Relaxed structures: Cs3Cd2Cl7

In Cs3Cd2Cl7, every Cs atom was replaced by Na or K. Each began in the structure of Cs3Cd2Cl7, and the atoms and the lattice relaxed within its symmetry.

Cs3Cd2Cl7 (I4/mmm), relaxed in r2SCAN (our DFT code):
{"group": "I4/mmm", "cell": {"a": 5.277, "c": 27.437}, "sites": [["Cd", "4e", 0, 0, 0.4033], ["Cl", "2b", 0, 0, 0.5], ["Cl", "4e", 0, 0, 0.309], ["Cl", "8g", 0, 0.5, 0.0937], ["Cs", "2a", 0, 0, 0], ["Cs", "4e", 0, 0, 0.1814]]}

Cs3Cd2Cl7 (I4/mmm), relaxed in r2SCAN+D3(BJ) (our DFT code):
{"group": "I4/mmm", "cell": {"a": 5.243, "c": 27.262}, "sites": [["Cd", "4e", 0, 0, 0.403], ["Cl", "2b", 0, 0, 0.5], ["Cl", "4e", 0, 0, 0.3083], ["Cl", "8g", 0, 0.5, 0.0937], ["Cs", "2a", 0, 0, 0], ["Cs", "4e", 0, 0, 0.1817]]}

Cs3Cd2Cl7 (I4/mmm), relaxed in vdW-DF-C09 (SIESTA):
{"group": "I4/mmm", "cell": {"a": 5.161, "c": 26.761}, "sites": [["Cd", "4e", 0, 0, 0.4013], ["Cl", "2b", 0, 0, 0.5], ["Cl", "4e", 0, 0, 0.3057], ["Cl", "8g", 0, 0.5, 0.0927], ["Cs", "2a", 0, 0, 0], ["Cs", "4e", 0, 0, 0.1806]]}

Na3Cd2Cl7 (I4/mmm), unstable to distortion according to a learned potential, relaxed in PBEsol (our DFT code):
{"group": "I4/mmm", "cell": {"a": 5.161, "c": 23.812}, "sites": [["Cd", "4e", 0, 0, 0.3909], ["Cl", "2b", 0, 0, 0.5], ["Cl", "4e", 0, 0, 0.2871], ["Cl", "8g", 0, 0.5, 0.1017], ["Na", "2a", 0, 0, 0], ["Na", "4e", 0, 0, 0.176]]}

Na3Cd2Cl7 (I4/mmm), unstable to distortion according to a learned potential, relaxed in r2SCAN+D3(BJ) (our DFT code):
{"group": "I4/mmm", "cell": {"a": 5.17, "c": 23.726}, "sites": [["Cd", "4e", 0, 0, 0.39], ["Cl", "2b", 0, 0, 0.5], ["Cl", "4e", 0, 0, 0.2854], ["Cl", "8g", 0, 0.5, 0.1023], ["Na", "2a", 0, 0, 0], ["Na", "4e", 0, 0, 0.175]]}

Na3Cd2Cl7 (I4/mmm), unstable to distortion according to a learned potential, relaxed in vdW-DF-C09 (SIESTA):
{"group": "I4/mmm", "cell": {"a": 5.114, "c": 23.608}, "sites": [["Cd", "4e", 0, 0, 0.3886], ["Cl", "2b", 0, 0, 0.5], ["Cl", "4e", 0, 0, 0.2842], ["Cl", "8g", 0, 0.5, 0.0985], ["Na", "2a", 0, 0, 0], ["Na", "4e", 0, 0, 0.1722]]}

K3Cd2Cl7 (I4/mmm), unstable to distortion according to a learned potential, relaxed in r2SCAN (our DFT code):
{"group": "I4/mmm", "cell": {"a": 5.2, "c": 25.742}, "sites": [["Cd", "4e", 0, 0, 0.3977], ["Cl", "2b", 0, 0, 0.5], ["Cl", "4e", 0, 0, 0.2988], ["Cl", "8g", 0, 0.5, 0.097], ["K", "2a", 0, 0, 0], ["K", "4e", 0, 0, 0.1794]]}

K3Cd2Cl7 (I4/mmm), unstable to distortion according to a learned potential, relaxed in r2SCAN+D3(BJ) (our DFT code):
{"group": "I4/mmm", "cell": {"a": 5.166, "c": 25.559}, "sites": [["Cd", "4e", 0, 0, 0.3973], ["Cl", "2b", 0, 0, 0.5], ["Cl", "4e", 0, 0, 0.298], ["Cl", "8g", 0, 0.5, 0.0967], ["K", "2a", 0, 0, 0], ["K", "4e", 0, 0, 0.179]]}

K3Cd2Cl7 (I4/mmm), unstable to distortion according to a learned potential, relaxed in vdW-DF-C09 (SIESTA):
{"group": "I4/mmm", "cell": {"a": 5.11, "c": 25.271}, "sites": [["Cd", "4e", 0, 0, 0.3957], ["Cl", "2b", 0, 0, 0.5], ["Cl", "4e", 0, 0, 0.2961], ["Cl", "8g", 0, 0.5, 0.0944], ["K", "2a", 0, 0, 0], ["K", "4e", 0, 0, 0.1769]]}
